Relaxed structures: P21 HfZrO4(001) [ferroelectric hafnia (100)] on P21/c TaON(100)

1 cell of HfZrO4(001) on 1 of TaON(100), with [010] along [010]; the film is strained by +2.7% and −0.6% in the plane and −0.6% along its normal. The learned potential PET-MAD placed the film on the substrate, for up to three pairs of terminations. DFT then relaxed up to 6 Å on each side of the interface, with the rest of the substrate held and the rest of the film rigid, and the same atoms of each slab alone.

The interface (8 Hf, 16 N, 48 O, 16 Ta and 8 Zr atoms), relaxed in r2SCAN+rVV10:
96
Lattice="5.0313 0 0 0 5.1739 0 0 0 53.76" pbc="T T F"
O 1.169 0.209 6.985
O 1.349 2.797 6.984
Ta 2.158 1.401 8.126
Ta 0.357 3.987 8.13
N 3.767 0.172 8.717
N 3.779 2.757 8.72
N 1.295 0.059 9.471
N 1.22 2.645 9.472
Ta 4.754 1.399 10.086
Ta 2.793 3.986 10.084
O 3.395 2.288 11.212
O 4.152 4.875 11.211
O 0.858 1.373 11.865
O 1.659 3.96 11.863
Ta 2.291 2.242 12.969
Ta 0.225 4.829 12.969
N 3.742 0.995 13.7
N 3.805 3.582 13.7
N 1.29 0.886 14.259
N 1.226 3.473 14.259
Ta 4.807 2.226 14.99
Ta 2.74 4.813 14.99
O 4.168 0.496 16.114
O 3.379 3.083 16.114
O 0.864 2.208 16.732
O 1.652 4.795 16.732
Ta 0.225 0.478 17.857
Ta 2.291 3.065 17.857
N 3.742 1.818 18.588
N 3.805 4.405 18.588
N 1.29 1.709 19.147
N 1.226 4.296 19.147
Ta 2.74 0.463 19.878
Ta 4.807 3.049 19.878
O 4.166 1.315 21.004
O 3.379 3.901 21.004
O 1.66 0.449 21.622
O 0.861 3.037 21.614
Ta 0.218 1.305 22.74
Ta 2.3 3.89 22.746
N 3.845 0.02 23.495
N 3.713 2.607 23.502
N 1.265 2.559 24.011
N 1.248 5.142 24.03
Ta 2.724 1.29 24.76
Ta 4.853 3.883 24.791
O 3.264 4.682 25.88
O 4.164 2.097 25.982
O 1.725 1.781 26.427
O 0.586 4.285 26.561
Hf 2.519 3.45 27.339
Hf 0.226 0.994 27.591
O 1.978 5.131 28.329
O 3.841 2.45 28.62
O 1.305 2.347 28.872
O 4.461 5.152 29.253
Zr 2.656 1.032 29.93
Zr 0.124 3.47 30.22
O 1.941 4.446 30.797
O 3.955 2.07 31.28
O 1.426 2.05 31.484
O 4.445 4.505 31.984
Hf 2.657 3.461 32.519
Hf 0.14 1.046 32.835
O 1.924 0.01 33.369
O 3.918 2.446 33.873
O 1.401 2.439 34.063
O 4.456 0.042 34.581
Zr 2.645 1.044 35.128
Zr 0.133 3.48 35.437
O 1.951 4.482 35.986
O 3.923 2.084 36.502
O 1.406 2.074 36.692
O 4.445 4.506 37.198
Hf 2.657 3.462 37.732
Hf 0.14 1.047 38.048
O 1.924 0.011 38.583
O 3.918 2.447 39.087
O 1.401 2.44 39.277
O 4.456 0.043 39.794
Zr 2.645 1.045 40.342
Zr 0.133 3.481 40.651
O 1.951 4.483 41.2
O 3.935 2.094 41.655
O 1.416 2.089 41.995
O 4.391 4.548 42.384
Hf 2.686 3.487 42.973
Hf 0.151 1.025 43.264
O 1.787 5.061 43.885
O 3.953 2.396 44.182
O 1.426 2.347 44.729
O 4.268 5.098 44.99
Zr 2.725 1.013 45.696
Zr 0.157 3.53 45.812
O 1.561 4.829 46.606
O 3.933 2.316 46.771

The strained slab of P21 HfZrO4(001) [ferroelectric hafnia (100)] alone (8 Hf, 32 O and 8 Zr atoms), relaxed in r2SCAN+rVV10:
48
Lattice="5.0313 0 0 0 5.1739 0 0 0 33.6" pbc="T T F"
O 1.365 2.242 6.624
O 4.034 4.782 6.828
Hf 2.618 3.473 7.546
Hf 0.179 0.965 7.709
O 1.703 5.009 8.397
O 3.906 2.339 8.615
O 1.407 2.334 9.185
O 4.34 5.109 9.525
Zr 2.653 1.001 10.134
Zr 0.167 3.483 10.395
O 1.909 4.48 11
O 3.93 2.094 11.409
O 1.422 2.058 11.739
O 4.448 4.495 12.193
Hf 2.66 3.452 12.728
Hf 0.143 1.036 13.044
O 1.927 0 13.578
O 3.921 2.437 14.082
O 1.405 2.43 14.273
O 4.459 0.033 14.79
Zr 2.649 1.035 15.337
Zr 0.136 3.471 15.646
O 1.954 4.473 16.195
O 3.926 2.075 16.711
O 1.41 2.064 16.901
O 4.448 4.497 17.407
Hf 2.66 3.453 17.941
Hf 0.143 1.038 18.258
O 1.927 0.001 18.792
O 3.921 2.438 19.296
O 1.405 2.431 19.486
O 4.459 0.034 20.003
Zr 2.649 1.036 20.551
Zr 0.136 3.472 20.86
O 1.954 4.474 21.409
O 3.938 2.084 21.864
O 1.42 2.08 22.204
O 4.394 4.539 22.593
Hf 2.69 3.477 23.183
Hf 0.154 1.016 23.473
O 1.791 5.052 24.094
O 3.956 2.387 24.392
O 1.429 2.338 24.938
O 4.272 5.089 25.199
Zr 2.728 1.004 25.905
Zr 0.161 3.521 26.021
O 1.564 4.82 26.815
O 3.937 2.306 26.98

The interface (8 Hf, 16 N, 48 O, 16 Ta and 8 Zr atoms), relaxed in r2SCAN+rVV10:
96
Lattice="5.0313 0 0 0 5.1739 0 0 0 53.76" pbc="T T F"
O 1.169 0.209 6.984
O 1.349 2.797 6.983
Ta 2.158 1.401 8.126
Ta 0.357 3.987 8.129
N 3.767 0.172 8.716
N 3.779 2.757 8.719
N 1.295 0.059 9.47
N 1.22 2.645 9.472
Ta 4.754 1.399 10.085
Ta 2.793 3.986 10.084
O 3.395 2.288 11.211
O 4.152 4.875 11.21
O 0.858 1.373 11.864
O 1.659 3.96 11.863
Ta 2.291 2.242 12.968
Ta 0.225 4.829 12.968
N 3.742 0.995 13.699
N 3.805 3.582 13.699
N 1.29 0.886 14.258
N 1.226 3.473 14.258
Ta 4.807 2.226 14.99
Ta 2.74 4.813 14.99
O 4.168 0.496 16.114
O 3.379 3.083 16.114
O 0.864 2.208 16.732
O 1.652 4.795 16.732
Ta 0.225 0.478 17.856
Ta 2.291 3.065 17.856
N 3.742 1.818 18.587
N 3.805 4.405 18.587
N 1.29 1.709 19.146
N 1.226 4.296 19.146
Ta 2.74 0.463 19.878
Ta 4.807 3.049 19.878
O 4.166 1.317 21.004
O 3.381 3.903 21.004
O 1.657 0.448 21.62
O 0.862 3.036 21.613
Ta 0.22 1.306 22.741
Ta 2.299 3.892 22.744
N 3.842 0.026 23.496
N 3.715 2.613 23.497
N 1.266 2.56 24.011
N 1.252 5.143 24.032
Ta 2.726 1.297 24.76
Ta 4.849 3.886 24.789
O 3.319 4.748 25.92
O 4.129 2.164 25.985
O 1.709 1.754 26.427
O 0.63 4.246 26.545
Zr 2.549 3.42 27.345
Zr 0.214 0.934 27.599
O 1.968 5.099 28.341
O 3.844 2.372 28.656
O 1.313 2.303 28.901
O 4.435 5.058 29.262
Hf 2.658 0.986 29.934
Hf 0.133 3.4 30.233
O 1.921 4.421 30.806
O 3.961 1.992 31.27
O 1.433 2.003 31.476
O 4.469 4.411 31.984
Zr 2.658 3.409 32.531
Zr 0.146 0.973 32.84
O 1.964 5.146 33.389
O 3.936 2.37 33.905
O 1.419 2.38 34.095
O 4.458 5.121 34.601
Hf 2.67 0.991 35.135
Hf 0.153 3.406 35.452
O 1.937 4.443 35.986
O 3.931 2.006 36.49
O 1.414 2.013 36.68
O 4.469 4.41 37.197
Zr 2.658 3.408 37.745
Zr 0.146 0.972 38.053
O 1.964 5.144 38.603
O 3.936 2.368 39.118
O 1.419 2.378 39.308
O 4.458 5.12 39.814
Hf 2.67 0.99 40.349
Hf 0.153 3.405 40.665
O 1.937 4.441 41.199
O 3.949 2.01 41.651
O 1.426 2.034 41.983
O 4.425 4.437 42.392
Zr 2.688 3.429 42.997
Zr 0.146 0.95 43.258
O 1.821 5.043 43.88
O 3.933 2.285 44.206
O 1.408 2.284 44.78
O 4.233 4.962 45.003
Hf 2.708 0.915 45.689
Hf 0.125 3.428 45.85
O 1.529 4.732 46.586
O 3.897 2.194 46.771

The strained slab of P21 HfZrO4(001) [ferroelectric hafnia (100)] alone (8 Hf, 32 O and 8 Zr atoms), relaxed in r2SCAN+rVV10:
48
Lattice="5.0313 0 0 0 5.1739 0 0 0 33.6" pbc="T T F"
O 1.428 2.254 6.625
O 4.101 4.76 6.802
Zr 2.68 3.47 7.574
Zr 0.226 0.956 7.696
O 1.768 5.039 8.403
O 3.946 2.287 8.655
O 1.444 2.333 9.207
O 4.33 5.014 9.518
Hf 2.679 0.964 10.124
Hf 0.183 3.429 10.417
O 1.895 4.48 11.004
O 3.944 2.032 11.394
O 1.436 2.029 11.734
O 4.478 4.419 12.191
Zr 2.667 3.417 12.738
Zr 0.155 0.982 13.047
O 1.973 5.154 13.597
O 3.945 2.378 14.112
O 1.429 2.388 14.302
O 4.467 5.129 14.808
Hf 2.679 0.999 15.343
Hf 0.162 3.414 15.659
O 1.946 4.451 16.193
O 3.94 2.014 16.697
O 1.424 2.021 16.887
O 4.478 4.418 17.404
Zr 2.667 3.416 17.952
Zr 0.155 0.98 18.261
O 1.973 5.152 18.81
O 3.945 2.377 19.326
O 1.429 2.387 19.516
O 4.467 5.128 20.021
Hf 2.679 0.998 20.556
Hf 0.162 3.413 20.872
O 1.946 4.45 21.407
O 3.958 2.018 21.858
O 1.435 2.042 22.19
O 4.434 4.445 22.599
Zr 2.697 3.437 23.204
Zr 0.155 0.958 23.465
O 1.83 5.051 24.088
O 3.943 2.293 24.413
O 1.417 2.292 24.988
O 4.242 4.97 25.21
Hf 2.717 0.923 25.896
Hf 0.134 3.436 26.058
O 1.539 4.74 26.793
O 3.906 2.202 26.978
